Relaxed structures from a DFT study of S on O's site in Ta2O5 (C2/c)

They can include metastable forms and reference structures, such as a clean host or a free molecule. Learned potentials proposed many of the starting structures, and made any amorphous part.

A periodic cell (O49STa20, charge +3, net moment 1 μB), relaxed in DD-RSH-CAM:
70
Lattice="6.4114 -7.3006 0.0282 -7.7548 -2.4335 5.341 -5.068 -7.3006 -5.3974" pbc="T T T"
S -5.231 -7.275 -4.663
Ta -1.118 -13.301 -4.181
Ta -3.738 -10.851 -3.914
Ta -3.202 -5.915 -3.898
O -1.824 -14.946 -3.382
O -1.779 -10.029 -3.385
O 2.094 -12.052 -2.8
O -4.291 -9.389 -2.839
O -0.808 -12.446 -2.618
O -7.23 -9.964 -2.622
O -0.74 -7.522 -2.534
O -3.285 -11.805 -2.07
O 3.066 -9.481 -2.035
O -3.205 -6.953 -2.023
Ta -1.454 -10.88 -1.535
Ta -7.84 -8.488 -1.466
O -6.051 -7.788 -1.452
O -6.05 -12.763 -1.354
O 0.337 -10.295 -1.408
Ta -4.241 -13.375 -1.297
Ta -1.4 -6.091 -1.307
Ta 2.066 -6.134 -1.344
O 0.335 -5.377 -1.293
Ta 2.041 -11.087 -1.215
Ta -4.287 -8.414 -1.244
O -2.41 -14.226 -0.665
O -8.852 -11.859 -0.726
O -2.44 -9.385 -0.694
O 3.829 -6.991 -0.723
O -2.482 -4.579 -0.671
O -4.952 -9.974 -0.231
O -4.866 -14.852 -0.119
O 1.427 -7.569 -0.101
O -4.98 -5.181 -0.119
O 1.413 -2.614 -0.089
O -7.846 -14.456 0.074
O -1.404 -11.833 0.065
O -7.816 -9.472 0.063
O -1.573 -2.213 0.075
O -1.427 -7.064 0.21
O -3.913 -12.473 0.646
O -10.225 -10.032 0.639
O -4.012 -2.816 0.634
O -3.957 -7.637 0.651
O 2.362 -5.167 0.67
O -6.736 -11.669 1.246
Ta -2.114 -8.602 1.237
Ta -8.409 -5.918 1.162
Ta -4.992 -10.958 1.28
Ta -8.474 -10.915 1.272
O -6.72 -6.735 1.341
O -0.388 -4.287 1.348
Ta -2.19 -3.671 1.266
O -0.36 -9.256 1.411
Ta 1.418 -8.556 1.431
Ta -4.942 -6.121 1.486
O -3.19 -10.073 1.985
O -9.373 -7.525 2.024
O -3.138 -5.233 2.048
O -5.686 -9.523 2.465
O 0.801 -7.063 2.584
O -5.618 -4.586 2.583
O -8.434 -4.953 2.749
O -2.138 -7.626 2.809
O -4.642 -7.01 3.34
O -4.626 -2.095 3.361
Ta -3.091 -11.071 3.862
Ta -2.709 -6.186 3.913
Ta -5.41 -3.718 4.158
O -7.602 -2.795 4.611

A periodic cell (O49STa20, charge +2), relaxed in DD-RSH-CAM:
70
Lattice="6.4114 -7.3006 0.0282 -7.7548 -2.4335 5.341 -5.068 -7.3006 -5.3974" pbc="T T T"
S -5.25 -7.411 -4.537
Ta -0.99 -13.316 -4.177
Ta -3.69 -10.911 -3.916
Ta -3.332 -5.922 -3.921
O -1.834 -14.925 -3.381
O -1.761 -10.045 -3.38
O 2.088 -12 -2.789
O -4.237 -9.507 -2.747
O -0.763 -12.444 -2.614
O -7.226 -9.959 -2.642
O -0.753 -7.532 -2.556
O -3.245 -11.84 -2.055
O 3.098 -9.447 -2.027
O -3.231 -6.964 -2.029
Ta -1.445 -10.886 -1.508
Ta -7.847 -8.489 -1.475
O -6.048 -7.807 -1.47
O -6.062 -12.724 -1.368
O 0.343 -10.281 -1.382
Ta -1.416 -6.094 -1.358
Ta -4.261 -13.361 -1.296
Ta 2.082 -6.104 -1.307
O 0.328 -5.383 -1.304
Ta 2.071 -11.021 -1.206
Ta -4.283 -8.441 -1.243
O -2.425 -14.239 -0.671
O -8.895 -11.821 -0.731
O -2.422 -9.39 -0.671
O 3.853 -6.976 -0.719
O -2.492 -4.588 -0.679
O -4.945 -9.959 -0.168
O -4.895 -14.833 -0.14
O 1.426 -7.563 -0.103
O -4.982 -5.141 -0.112
O 1.437 -2.636 -0.059
O -1.587 -2.27 0.023
O -7.874 -14.371 0.07
O -1.415 -11.865 0.064
O -7.805 -9.469 0.051
O -1.437 -7.054 0.174
O -10.229 -10.01 0.63
O -4.007 -2.796 0.64
O -3.925 -12.473 0.65
O -3.964 -7.617 0.656
O 2.414 -5.195 0.675
Ta -8.5 -10.92 1.241
Ta -8.45 -5.964 1.165
O -6.741 -11.648 1.254
Ta -4.992 -10.956 1.339
Ta -2.112 -8.562 1.251
O -6.734 -6.734 1.331
O -0.369 -4.302 1.35
Ta -2.166 -3.677 1.254
O -0.358 -9.223 1.431
Ta 1.431 -8.53 1.436
Ta -4.959 -6.099 1.467
O -3.165 -10.054 1.998
O -9.432 -7.555 2.003
O -3.16 -5.206 2.032
O -5.672 -9.505 2.503
O 0.784 -7.044 2.581
O -5.649 -4.576 2.603
O -8.442 -4.97 2.73
O -2.155 -7.57 2.802
O -4.651 -6.98 3.34
O -4.63 -2.089 3.363
Ta -2.991 -11.016 3.876
Ta -2.745 -6.116 3.914
Ta -5.514 -3.666 4.164
O -7.58 -2.837 4.584

A periodic cell (O49STa20, charge +1, net moment 1 μB), relaxed in DD-RSH-CAM:
70
Lattice="6.4114 -7.3006 0.0282 -7.7548 -2.4335 5.341 -5.068 -7.3006 -5.3974" pbc="T T T"
Ta -1.017 -13.269 -4.138
S -5.401 -7.377 -4.075
Ta -3.684 -10.89 -3.921
Ta -3.377 -5.96 -3.936
O -1.871 -14.891 -3.358
O -1.773 -10.058 -3.369
O 2.127 -11.959 -2.797
O -7.208 -9.934 -2.666
O -4.242 -9.514 -2.716
O -0.784 -12.421 -2.571
O -0.774 -7.549 -2.581
O -3.259 -11.847 -2.041
O 3.114 -9.426 -2.036
O -3.225 -6.969 -1.996
Ta -1.444 -10.876 -1.461
Ta -7.861 -8.502 -1.482
O -6.078 -12.725 -1.356
O 0.349 -10.284 -1.366
O -6.062 -7.824 -1.398
Ta -1.418 -6.107 -1.375
Ta -4.283 -13.357 -1.297
Ta 2.102 -6.097 -1.313
O 0.337 -5.405 -1.337
Ta 2.123 -10.952 -1.243
Ta -4.281 -8.455 -1.207
O -2.458 -14.263 -0.681
O -8.879 -11.848 -0.712
O -2.429 -9.381 -0.661
O 3.895 -6.97 -0.691
O -2.472 -4.572 -0.69
O -4.94 -14.864 -0.146
O -4.926 -9.97 -0.127
O 1.446 -7.552 -0.115
O -4.943 -5.119 -0.123
O 1.443 -2.619 -0.054
O -7.836 -9.48 0.047
O -1.527 -2.254 0.013
O -7.88 -14.376 0.094
O -1.439 -11.875 0.08
O -1.434 -7.049 0.169
O -3.945 -12.506 0.639
O -10.277 -10.025 0.607
O -3.981 -2.771 0.635
O -3.943 -7.621 0.671
O 2.372 -5.175 0.669
Ta -8.516 -10.949 1.208
Ta -8.465 -6.018 1.169
Ta -2.146 -3.662 1.227
O -6.744 -11.637 1.276
Ta -2.108 -8.539 1.281
O -6.723 -6.74 1.307
Ta -4.973 -10.984 1.386
O -0.342 -9.204 1.369
Ta 1.435 -8.519 1.427
Ta -4.952 -6.067 1.435
O -0.361 -4.3 1.353
O -3.147 -10.064 2
O -9.454 -7.608 1.99
O -3.129 -5.196 2.026
O -5.654 -9.499 2.505
O 0.757 -7.049 2.582
O -5.617 -4.607 2.579
O -8.536 -5.075 2.718
O -2.147 -7.56 2.817
O -4.631 -6.978 3.347
O -4.619 -2.095 3.342
Ta -2.819 -10.929 3.9
Ta -2.785 -6.079 3.939
O -1.027 -10.275 4.055
Ta -5.63 -3.613 4.108

A periodic cell (O49STa20), relaxed in DD-RSH-CAM:
70
Lattice="6.4114 -7.3006 0.0282 -7.7548 -2.4335 5.341 -5.068 -7.3006 -5.3974" pbc="T T T"
Ta -0.918 -13.315 -4.129
S -5.406 -7.329 -4.058
Ta -3.653 -10.922 -3.938
Ta -3.476 -6.013 -3.948
O -1.78 -10.056 -3.369
O -1.88 -14.89 -3.348
O 2.145 -11.929 -2.792
O -7.201 -9.924 -2.665
O -4.248 -9.544 -2.718
O -0.79 -12.397 -2.577
O -0.769 -7.551 -2.582
O -3.26 -11.854 -2.037
O 3.119 -9.403 -2.018
O -3.214 -6.97 -1.984
Ta -7.861 -8.497 -1.472
O -6.079 -12.717 -1.361
Ta -1.446 -10.898 -1.445
O 0.346 -10.285 -1.354
Ta -1.426 -6.094 -1.4
Ta -4.289 -13.36 -1.287
O -6.09 -7.85 -1.259
Ta 2.105 -6.082 -1.29
O 0.336 -5.396 -1.337
Ta 2.13 -10.934 -1.245
Ta -4.296 -8.455 -1.246
O -2.463 -14.265 -0.678
O -8.865 -11.854 -0.714
O -2.439 -9.381 -0.668
O 3.886 -6.965 -0.703
O -2.471 -4.561 -0.688
O -4.94 -14.846 -0.139
O -4.911 -9.974 -0.122
O 1.445 -7.548 -0.113
O -4.941 -5.114 -0.128
O 1.447 -2.624 -0.06
O -7.857 -9.495 0.048
O -1.509 -2.257 0.014
O -7.889 -14.356 0.085
O -1.458 -11.889 0.09
O -1.438 -7.038 0.15
O -3.952 -12.501 0.647
O -10.281 -10.036 0.602
O -3.972 -2.762 0.644
O -3.94 -7.622 0.662
O 2.394 -5.181 0.666
Ta -8.52 -10.954 1.21
Ta -8.503 -6.049 1.199
Ta -2.134 -3.659 1.229
O -6.74 -11.626 1.29
O -0.341 -9.189 1.337
Ta -2.113 -8.532 1.259
O -6.736 -6.728 1.325
O -0.351 -4.301 1.35
Ta -4.966 -10.965 1.398
Ta 1.438 -8.511 1.432
Ta -4.958 -6.076 1.419
O -3.144 -10.058 2.005
O -9.478 -7.623 1.988
O -3.118 -5.195 2.01
O -5.652 -9.483 2.517
O 0.746 -7.051 2.587
O -5.586 -4.622 2.572
O -8.568 -5.087 2.73
O -2.141 -7.559 2.802
O -4.625 -6.976 3.337
O -4.626 -2.1 3.337
Ta -2.796 -10.904 3.922
O -0.992 -10.301 3.916
Ta -2.787 -6.077 3.929
Ta -5.628 -3.618 4.099

A periodic cell (O49STa20, charge -1, net moment 1 μB), relaxed in DD-RSH-CAM:
70
Lattice="6.4114 -7.3006 0.0282 -7.7548 -2.4335 5.341 -5.068 -7.3006 -5.3974" pbc="T T T"
Ta -0.834 -13.312 -4.134
S -5.412 -7.414 -4.056
Ta -3.631 -10.956 -3.937
Ta -3.556 -6.006 -3.943
O -1.78 -10.061 -3.37
O -1.892 -14.896 -3.341
O 2.138 -11.893 -2.77
O -7.195 -9.926 -2.668
O -4.238 -9.577 -2.703
O -0.767 -12.401 -2.567
O -0.773 -7.549 -2.589
O -3.255 -11.869 -2.031
O 3.117 -9.383 -2.011
O -3.232 -6.968 -1.993
Ta -7.859 -8.49 -1.486
O -6.075 -12.694 -1.371
Ta -1.444 -10.913 -1.449
Ta -1.436 -6.084 -1.431
Ta -4.298 -13.372 -1.278
O 0.33 -10.267 -1.344
O -6.086 -7.852 -1.251
Ta 2.111 -6.074 -1.266
O 0.336 -5.395 -1.34
Ta 2.121 -10.923 -1.232
Ta -4.292 -8.466 -1.247
O -2.464 -14.265 -0.679
O -8.857 -11.851 -0.725
O -2.436 -9.381 -0.671
O 3.906 -6.957 -0.696
O -2.476 -4.569 -0.684
O -4.96 -14.85 -0.158
O -4.91 -9.967 -0.109
O 1.45 -7.55 -0.113
O -4.952 -5.1 -0.117
O 1.448 -2.641 -0.055
O -7.854 -9.493 0.035
O -1.511 -2.277 -0.005
O -7.869 -14.336 0.069
O -1.47 -11.895 0.093
O -1.439 -7.036 0.123
O -10.268 -10.061 0.588
O -3.962 -12.499 0.655
O -3.941 -7.615 0.657
O 2.411 -5.193 0.674
O -3.965 -2.755 0.662
Ta -8.54 -10.942 1.197
Ta -2.107 -8.526 1.242
Ta -8.525 -6.068 1.204
Ta -2.131 -3.667 1.222
O -6.742 -11.613 1.283
O -0.339 -9.178 1.345
O -6.742 -6.726 1.323
O -0.347 -4.303 1.346
Ta -4.973 -10.962 1.411
Ta 1.455 -8.499 1.444
Ta -4.97 -6.071 1.428
O -3.138 -10.049 2.004
O -9.49 -7.613 1.987
O -3.115 -5.195 2
O -5.647 -9.475 2.536
O 0.732 -7.042 2.585
O -5.579 -4.629 2.588
O -8.565 -5.084 2.727
O -2.139 -7.548 2.786
O -4.622 -6.978 3.338
O -4.632 -2.1 3.339
Ta -2.797 -10.905 3.912
O -0.993 -10.301 3.911
Ta -2.781 -6.068 3.918
Ta -5.63 -3.609 4.123

A periodic cell (O49STa20, charge -2), relaxed in DD-RSH-CAM:
70
Lattice="6.4114 -7.3006 0.0282 -7.7548 -2.4335 5.341 -5.068 -7.3006 -5.3974" pbc="T T T"
Ta -0.804 -13.343 -4.136
S -5.393 -7.473 -3.994
Ta -3.624 -10.979 -3.929
Ta -3.581 -6.022 -3.932
O -1.782 -10.066 -3.378
O -1.917 -14.914 -3.343
O 2.139 -11.902 -2.769
O -7.196 -9.938 -2.672
O -4.236 -9.614 -2.685
O -0.768 -12.41 -2.568
O -0.763 -7.559 -2.591
O -3.257 -11.895 -2.022
O 3.117 -9.393 -2.008
O -3.223 -6.974 -1.993
Ta -1.446 -10.929 -1.463
Ta -7.852 -8.498 -1.51
O -6.075 -12.69 -1.374
Ta -1.428 -6.095 -1.449
Ta -4.311 -13.392 -1.27
O 0.326 -10.279 -1.347
Ta -4.294 -8.476 -1.253
O 0.344 -5.392 -1.344
Ta 2.118 -10.939 -1.219
O -6.092 -7.865 -1.229
Ta 2.112 -6.089 -1.243
O -2.471 -14.279 -0.679
O -8.86 -11.855 -0.733
O -2.434 -9.388 -0.674
O 3.915 -6.969 -0.688
O -2.472 -4.587 -0.69
O -4.975 -14.864 -0.155
O -4.913 -9.971 -0.099
O 1.444 -7.565 -0.108
O -4.953 -5.101 -0.105
O -7.855 -9.51 0.024
O 1.445 -2.644 -0.04
O -1.504 -2.287 -0.01
O -7.865 -14.343 0.065
O -1.476 -11.906 0.09
O -1.428 -7.046 0.113
O -10.258 -10.059 0.6
O -3.97 -12.512 0.66
O -3.938 -7.618 0.652
O 2.419 -5.204 0.678
O -3.965 -2.765 0.672
Ta -8.535 -10.944 1.181
Ta -2.109 -8.529 1.229
Ta -8.526 -6.081 1.191
Ta -2.129 -3.679 1.205
O -6.738 -11.625 1.283
O -0.348 -9.194 1.35
O -6.74 -6.736 1.317
O -0.347 -4.313 1.345
Ta -4.973 -10.971 1.416
Ta -4.973 -6.075 1.449
Ta 1.454 -8.517 1.458
O -3.135 -10.054 1.999
O -9.498 -7.622 1.986
O -3.107 -5.203 1.993
O -5.642 -9.491 2.552
O 0.715 -7.052 2.586
O -5.582 -4.642 2.599
O -8.559 -5.094 2.718
O -2.139 -7.554 2.776
O -4.619 -6.996 3.346
O -4.649 -2.108 3.343
Ta -2.8 -10.921 3.901
O -1.001 -10.312 3.926
Ta -2.786 -6.081 3.92
Ta -5.636 -3.617 4.15

A periodic cell (O49STa20, charge +6), relaxed in r2SCAN:
70
Lattice="6.4114 -7.3006 0.0282 -7.7548 -2.4335 5.341 -5.068 -7.3006 -5.3974" pbc="T T T"
Ta -1.029 -13.266 -4.113
Ta -3.666 -10.975 -3.994
Ta -3.296 -5.918 -3.907
S -5.955 -8.713 -3.73
O -1.939 -10.008 -3.353
O -1.834 -14.881 -3.338
O -4.581 -9.179 -3.184
O -6.916 -9.644 -2.903
O 2.002 -12.019 -2.826
O -0.838 -12.414 -2.52
O -0.728 -7.599 -2.55
O -3.354 -11.723 -2.042
O 3.141 -9.412 -2.027
O -3.26 -6.961 -2.044
Ta -1.501 -10.836 -1.463
O -6.112 -12.651 -1.362
O 0.304 -10.195 -1.412
Ta -7.94 -8.388 -1.356
O -6.067 -7.771 -1.385
Ta -1.309 -6.161 -1.443
Ta 2.128 -6.143 -1.353
Ta -4.354 -13.33 -1.307
Ta 2.037 -10.918 -1.312
O 0.392 -5.355 -1.347
Ta -4.281 -8.315 -1.018
O -8.88 -11.882 -0.671
O -2.473 -9.301 -0.68
O -2.372 -4.511 -0.738
O -2.436 -14.18 -0.648
O 3.956 -6.998 -0.62
O -4.955 -10.013 -0.266
O -4.932 -14.862 -0.165
O 1.461 -7.578 -0.153
O 1.455 -2.717 -0.163
O -4.884 -5.064 -0.098
O -7.84 -9.481 0.112
O -7.703 -14.484 0.181
O -1.42 -11.745 0.172
O -1.398 -6.968 0.21
O -1.159 -2.048 0.301
O -10.375 -10.051 0.63
O -3.817 -2.748 0.615
O -3.938 -12.504 0.662
O -3.97 -7.59 0.696
O 2.416 -5.2 0.693
Ta -2.24 -3.938 1.07
Ta -8.522 -11.005 1.178
Ta -8.457 -5.892 1.196
O -6.772 -11.751 1.263
Ta -5.039 -11 1.305
Ta -1.979 -8.488 1.264
O -6.764 -6.788 1.274
O -0.278 -9.275 1.379
Ta 1.489 -8.525 1.425
O -0.391 -4.329 1.373
Ta -5.065 -6.011 1.495
O -3.095 -10.053 1.976
O -9.442 -7.594 1.966
O -3.118 -5.21 2.096
O -5.636 -9.491 2.418
O -5.672 -4.537 2.536
O 0.784 -7.051 2.563
O -2.099 -7.578 2.852
O -8.498 -5.144 2.889
O -4.473 -2.136 3.35
O -4.617 -6.972 3.366
Ta -2.808 -10.818 3.714
Ta -2.781 -6.148 4.025
O -1.039 -10.192 4.088
Ta -5.665 -3.589 4.142
